Relaxed point defects in Lu3As5O12 (P1)

Each is one defect in a periodic cell, named by the atoms that it adds and removes. Nearby atoms may have rearranged, and its site needn't be the most stable one. Unless it was free, the lattice is the bulk crystal's, which may come from another functional.

N in place of one O atom (As20Lu12NO47, charge -1), loosely relaxed in r2SCAN:
80
Lattice="5.9999 -4.2387 -7.3694 -6.0144 -8.5085 0.0069 -6.035 4.2744 -7.4187" pbc="T T T"
O -2.437 -3.319 -13.43
Lu -1.571 -5.318 -12.88
As -4.27 -9.465 -12.495
As -7.515 -7.165 -12.541
O -3.973 -5.533 -12.547
O -3.919 -8.022 -11.264
As -1.459 -2.067 -11.305
O -6.3 -6.452 -11.242
O -2.337 0.505 -11.23
O -0.96 -3.725 -11.111
O -3.317 -2.167 -11.083
O 1.205 -1.898 -11.115
As -4.435 -6.236 -11.02
Lu 1.366 -4.089 -10.969
O -5.401 -3.704 -11.024
O -1.827 -6.345 -10.896
As -4.504 -2.885 -9.755
O -2.295 -9.852 -9.664
O -8.559 -5.524 -9.666
O -5.302 -1.319 -9.722
O 0.366 -5.523 -9.614
O -1.062 -1.367 -9.582
As -4.272 2.775 -9.361
Lu -7.537 -7.418 -9.264
As -1.336 -5.795 -9.281
Lu -4.385 -9.555 -9.084
Lu 1.583 -7.28 -9.116
Lu -7.42 -1.121 -9.139
O -5.398 -7.571 -8.769
O -0.982 -7.554 -8.757
O -6.965 -3.376 -8.803
O 1.94 -3.372 -8.784
O -3.931 1.028 -8.794
As -1.328 -1.802 -7.749
O 1.234 -8.67 -7.477
O -6.868 -5.886 -7.462
O -1.825 -0.131 -7.479
As -5.079 -6.494 -7.391
O 1.884 -5.855 -7.387
As 1.117 -4.203 -7.385
As -7.764 -4.15 -7.409
O -8.624 -1.736 -7.405
O 0.372 -1.597 -7.41
As -7.423 1.556 -7.395
As -1.478 -8.75 -7.285
O -3.253 -8.583 -7.321
As -4.528 -0.142 -7.29
N -6.328 0.043 -7.343
O -5.489 -7.538 -6.038
O -6.972 -3.423 -5.98
O 1.937 -3.397 -5.974
O -0.97 -7.728 -5.93
O -3.966 0.849 -5.905
Lu 1.412 -7.443 -5.668
Lu -1.661 0.934 -5.569
Lu 1.473 -1.046 -5.546
O -2.353 -9.929 -5.113
O -8.542 -5.569 -5.145
O 0.39 -5.548 -5.134
As -1.314 -5.168 -5.109
O -5.363 -1.396 -5.072
O -0.963 -1.258 -5.105
As -4.467 -2.893 -5.046
Lu 1.551 -4.202 -3.877
O -0.923 -3.756 -3.887
O -3.907 -8.032 -3.78
As -4.433 -6.364 -3.847
O -1.808 -6.185 -3.755
Lu -7.415 -4.236 -3.82
O -3.269 -2.15 -3.753
Lu -1.566 -8.386 -3.69
O -5.283 -3.744 -3.725
O -6.288 -6.508 -3.579
As -1.4 -1.977 -3.568
O 1.224 -2.071 -3.53
O -2.407 0.496 -3.541
As -7.523 -7.192 -2.263
O -3.97 -5.777 -2.141
O -2.306 -3.399 -1.378
As -4.315 -6.119 -0.312

N in place of one O atom (As20Lu12NO47, charge +1), loosely relaxed in r2SCAN:
80
Lattice="5.9999 -4.2387 -7.3694 -6.0144 -8.5085 0.0069 -6.035 4.2744 -7.4187" pbc="T T T"
O -2.461 -3.305 -13.429
Lu -1.561 -5.332 -12.872
As -7.494 -7.121 -12.475
O -3.961 -5.533 -12.5
As -4.309 -9.395 -12.44
As -1.425 -2.056 -11.291
O -3.983 -8.031 -11.183
O -6.301 -6.354 -11.187
O -2.329 0.556 -11.167
Lu -7.474 -4.112 -11.074
O -0.961 -3.733 -11.099
O -3.281 -2.154 -11.053
O 1.176 -1.937 -11.123
As -4.433 -6.196 -10.958
Lu 1.312 -4.147 -10.987
O -1.785 -6.389 -10.871
O -5.319 -3.729 -10.937
O -2.375 -9.87 -9.671
O -8.59 -5.445 -9.677
As -4.412 -2.847 -9.7
O -5.249 -1.31 -9.696
O -1.036 -1.351 -9.579
O 0.433 -5.578 -9.541
As 4.129 -3.028 -9.465
As -1.3 -5.863 -9.256
Lu -7.619 -7.352 -9.177
Lu -4.437 -9.414 -9.146
Lu -7.384 -1.101 -9.129
O -0.925 -7.632 -8.776
O -6.966 -3.361 -8.782
O 2.195 -3.371 -8.772
O -5.454 -7.513 -8.74
O -3.933 0.966 -8.718
As -1.323 -1.835 -7.774
O 0.412 -1.705 -7.475
O 1.236 -8.66 -7.435
As 3.997 -6.551 -7.373
As -5.121 -6.442 -7.362
O -6.917 -5.894 -7.388
O 2.211 -5.894 -7.414
As 1.325 -4.183 -7.371
As -7.811 -4.106 -7.398
O -8.633 -1.719 -7.421
O -1.86 -0.194 -7.445
As -1.464 -8.788 -7.271
O -3.234 -8.579 -7.344
N -6.295 -0.138 -7.321
As -4.695 0.323 -7.349
O -5.446 -7.566 -6.036
O -7.026 -3.402 -5.965
O 2.084 -3.404 -5.979
O -0.927 -7.76 -5.914
O -3.909 0.744 -5.91
Lu 1.5 -1.077 -5.657
Lu 1.392 -7.536 -5.572
Lu -1.597 0.931 -5.512
O 0.466 -5.543 -5.181
O -2.346 -9.884 -5.091
O -8.608 -5.581 -5.147
As -1.262 -5.191 -5.096
As -4.451 -2.899 -5.134
O -0.937 -1.282 -5.129
O -5.372 -1.434 -5.021
O -5.257 -3.844 -3.851
O -0.855 -3.783 -3.866
As -4.546 -6.317 -3.837
Lu -7.409 -4.309 -3.83
Lu 1.562 -4.177 -3.825
O -3.245 -2.259 -3.809
O -1.742 -6.211 -3.742
O -3.976 -8.076 -3.622
O -6.306 -6.489 -3.623
As -1.393 -2.002 -3.601
O 1.251 -2.012 -3.603
O -2.482 0.446 -3.559
As -4.284 -9.414 -2.312
O -4.052 -5.692 -2.151
Lu -4.483 -3.228 -1.876
O -2.361 -3.385 -1.372
As -4.322 -6.104 -0.301

N in place of one O atom (As20Lu12NO47, charge +3), loosely relaxed in r2SCAN:
80
Lattice="5.9999 -4.2387 -7.3694 -6.0144 -8.5085 0.0069 -6.035 4.2744 -7.4187" pbc="T T T"
O -2.516 -3.307 -13.459
Lu -1.657 -5.326 -12.963
As -4.352 -9.439 -12.537
O -3.996 -5.555 -12.543
As -7.468 -7.067 -12.388
O -4.051 -8.099 -11.251
As -1.411 -2.092 -11.317
O 1.135 -2.035 -11.255
Lu 1.295 -4.258 -11.159
O -0.998 -3.792 -11.182
O -6.322 -6.28 -11.094
Lu -4.406 0.099 -11.113
O -2.282 0.622 -11.062
O -1.803 -6.459 -10.979
As -4.403 -6.225 -10.991
O -5.318 -3.686 -10.981
O -3.262 -2.108 -11.039
As -4.368 -2.868 -9.724
O -2.437 -9.925 -9.649
O 0.399 -5.585 -9.629
O -0.942 -1.443 -9.588
O -5.206 -1.323 -9.614
As -1.341 -5.814 -9.399
As 3.96 -3.122 -9.37
Lu 1.45 -1.085 -9.277
Lu -7.351 -0.947 -9.158
Lu -7.509 -7.307 -9.087
O -8.633 -5.103 -9.099
O -6.82 -3.329 -8.854
O -0.983 -7.601 -8.797
O 2.162 -3.401 -8.757
O -5.334 -7.62 -8.734
O -3.829 0.911 -8.692
As -1.294 -1.854 -7.768
As -7.468 -4.299 -7.639
O -8.663 -1.698 -7.577
O 1.143 -8.662 -7.454
O -3.29 -8.464 -7.36
As -4.442 -6.947 -7.353
As 3.965 -6.528 -7.378
O -6.861 -5.861 -7.418
O 2.149 -5.887 -7.386
O 0.446 -1.787 -7.441
O -1.699 -0.182 -7.442
As -4.675 0.302 -7.363
As -1.422 -8.686 -7.315
As 1.288 -4.212 -7.297
N -6.324 0.03 -7.336
O -7.393 -3.508 -6.145
O -5.323 -7.679 -6.017
O -0.96 -7.683 -5.933
O 2.076 -3.421 -5.912
O -3.821 0.529 -5.922
Lu 1.369 -7.489 -5.607
Lu 1.452 -1.209 -5.547
Lu -1.503 0.907 -5.476
O -8.661 -5.658 -5.238
As -4.449 -2.966 -5.196
O -5.464 -1.556 -5.192
O 0.477 -5.489 -5.11
O -2.375 -9.847 -4.996
As -1.237 -5.101 -5.042
O -0.864 -1.306 -5.046
As -4.568 -6.256 -3.904
O -5.338 -3.87 -3.944
O -3.303 -2.243 -3.868
O -6.313 -6.456 -3.768
Lu -7.503 -4.421 -3.842
Lu -1.442 -8.31 -3.695
O -1.743 -6.162 -3.717
O -0.836 -3.745 -3.748
O -3.958 -8.023 -3.498
As -1.451 -1.969 -3.54
O -2.507 0.399 -3.543
O 1.387 -1.959 -3.399
As -4.421 -9.229 -2.179
O -4.182 -5.585 -2.221
Lu -4.55 -3.242 -1.925
O -2.435 -3.329 -1.395
As -4.355 -6.09 -0.403

N in place of one O atom (As20Lu12NO47, atomic moments summing to 0.7 μB), loosely relaxed in r2SCAN:
80
Lattice="5.9999 -4.2387 -7.3694 -6.0144 -8.5085 0.0069 -6.035 4.2744 -7.4187" pbc="T T T"
O -2.401 -3.355 -13.436
Lu -1.588 -5.392 -12.865
As -7.503 -7.123 -12.504
O -3.942 -5.55 -12.521
As -4.314 -9.395 -12.449
As -1.434 -2.048 -11.298
O -4.023 -8.027 -11.176
O -6.308 -6.324 -11.242
O -2.327 0.574 -11.178
Lu 1.291 -4.128 -11.071
O -0.979 -3.728 -11.095
O -3.288 -2.133 -11.081
O 1.152 -1.92 -11.122
As -4.446 -6.189 -10.988
O -5.318 -3.696 -11.009
O -1.796 -6.415 -10.881
O -8.586 -5.423 -9.701
As -4.41 -2.875 -9.744
O -5.245 -1.332 -9.66
O -2.406 -9.909 -9.621
O 0.411 -5.538 -9.606
O -1.076 -1.335 -9.576
As -1.303 -5.846 -9.286
As 3.927 -3.109 -9.309
Lu -4.468 -9.375 -9.159
Lu 1.609 -7.336 -9.157
Lu -1.663 1.165 -9.169
Lu -7.389 -1.163 -9.129
O -0.929 -7.609 -8.776
O -5.492 -7.481 -8.759
O -6.939 -3.395 -8.768
O 2.118 -3.369 -8.777
O -3.955 0.963 -8.743
As -1.326 -1.806 -7.756
O 1.255 -8.657 -7.455
O 0.399 -1.636 -7.481
O -3.247 -8.535 -7.357
As -5.144 -6.44 -7.364
O -6.946 -5.892 -7.375
O 1.993 -5.87 -7.379
As -7.808 -4.13 -7.384
O -8.632 -1.751 -7.421
O -1.846 -0.159 -7.416
As -4.536 0.039 -7.374
As -7.435 1.551 -7.403
As -1.47 -8.753 -7.288
As 1.22 -4.264 -7.314
N -6.312 0.013 -7.334
O -5.463 -7.561 -6.046
O 2.013 -3.409 -5.957
O -0.929 -7.719 -5.94
O -7.014 -3.44 -5.947
O -3.939 0.787 -5.915
Lu 1.465 -7.437 -5.657
Lu 1.487 -1.07 -5.661
Lu -1.613 0.95 -5.455
O -2.357 -9.885 -5.127
O -8.61 -5.566 -5.102
O 0.45 -5.513 -5.134
As -1.273 -5.176 -5.079
As -4.442 -2.925 -5.093
O -5.365 -1.445 -5.102
O -0.946 -1.267 -5.113
As -4.517 -6.29 -3.853
O -0.866 -3.764 -3.857
Lu -7.37 -4.36 -3.755
Lu 1.558 -4.145 -3.785
O -5.24 -3.79 -3.768
O -3.244 -2.22 -3.79
Lu -1.427 -8.398 -3.71
O -3.973 -8.065 -3.654
O -6.261 -6.423 -3.679
O -1.73 -6.22 -3.736
As -1.393 -1.984 -3.579
O 1.243 -1.987 -3.605
O -2.506 0.438 -3.509
As -4.281 -9.396 -2.314
O -3.998 -5.712 -2.154
O -2.283 -3.43 -1.378
As -4.328 -6.106 -0.332

N in place of one O atom (As20Lu12NO47, charge +2, atomic moments summing to 0.8 μB), loosely relaxed in r2SCAN:
80
Lattice="5.9999 -4.2387 -7.3694 -6.0144 -8.5085 0.0069 -6.035 4.2744 -7.4187" pbc="T T T"
O -2.505 -3.311 -13.435
Lu -1.602 -5.327 -12.903
As -4.34 -9.383 -12.519
O -3.98 -5.532 -12.506
As -7.5 -7.107 -12.446
As -1.425 -2.087 -11.3
O -4.052 -8.057 -11.223
O -6.324 -6.313 -11.154
O -0.97 -3.776 -11.15
O 1.149 -1.989 -11.247
Lu 1.333 -4.211 -11.11
Lu -4.437 0.065 -11.15
O -2.306 0.586 -11.114
As -4.44 -6.204 -10.968
O -3.277 -2.156 -11.012
O -1.796 -6.413 -10.912
O -5.344 -3.721 -10.942
As -4.405 -2.893 -9.689
O -2.43 -9.88 -9.646
O 0.435 -5.568 -9.6
O -8.621 -5.375 -9.604
O -5.238 -1.35 -9.617
O -0.947 -1.436 -9.593
As 4.005 -3.073 -9.417
As -1.303 -5.783 -9.343
Lu 1.46 -1.035 -9.279
Lu -7.54 -7.259 -9.129
Lu -7.385 -1.053 -9.124
O -0.951 -7.571 -8.768
O -6.952 -3.384 -8.782
O 2.178 -3.394 -8.789
O -5.362 -7.579 -8.739
O -3.885 0.92 -8.731
As -1.305 -1.826 -7.768
O 0.442 -1.756 -7.465
O -8.656 -1.717 -7.459
O -1.745 -0.16 -7.469
O 1.156 -8.684 -7.439
O -3.299 -8.394 -7.384
As -4.486 -6.888 -7.362
As 3.994 -6.565 -7.371
O 2.176 -5.903 -7.409
O -6.999 -5.842 -7.386
As -7.625 -4.215 -7.409
As -4.69 0.324 -7.37
As -1.437 -8.673 -7.307
As 1.312 -4.223 -7.336
N -6.324 -0.023 -7.327
O -5.35 -7.649 -6.037
O -7.07 -3.429 -5.966
O 2.084 -3.439 -5.952
O -0.954 -7.69 -5.928
O -3.846 0.654 -5.943
Lu 1.374 -7.534 -5.573
Lu 1.436 -1.194 -5.578
Lu -1.52 0.982 -5.534
O -8.638 -5.555 -5.208
As -4.444 -2.941 -5.15
O -2.375 -9.871 -5.098
O 0.473 -5.528 -5.128
As -1.254 -5.165 -5.05
O -5.398 -1.487 -5.125
O -0.915 -1.297 -5.113
As -4.551 -6.298 -3.877
O -5.285 -3.839 -3.86
Lu -7.439 -4.354 -3.814
O -0.869 -3.782 -3.796
O -3.275 -2.226 -3.836
Lu -1.474 -8.38 -3.662
O -6.307 -6.435 -3.733
O -1.74 -6.209 -3.712
O -4.017 -8.075 -3.602
As -1.417 -1.986 -3.585
O -2.483 0.461 -3.583
O 1.246 -2.036 -3.535
As -4.325 -9.381 -2.276
O -4.103 -5.664 -2.175
Lu -4.513 -3.23 -1.882
O -2.404 -3.378 -1.375
As -4.341 -6.12 -0.346
